Relaxed crystal structures

CsPdI3 (Pm-3m), relaxed in r2SCAN+rVV10:
{"group": "Pm-3m", "cell": {"a": 5.605}, "sites": [["Cs", "1a", 0, 0, 0], ["Pd", "1b", 0.5, 0.5, 0.5], ["I", "3c", 0, 0.5, 0.5]]}
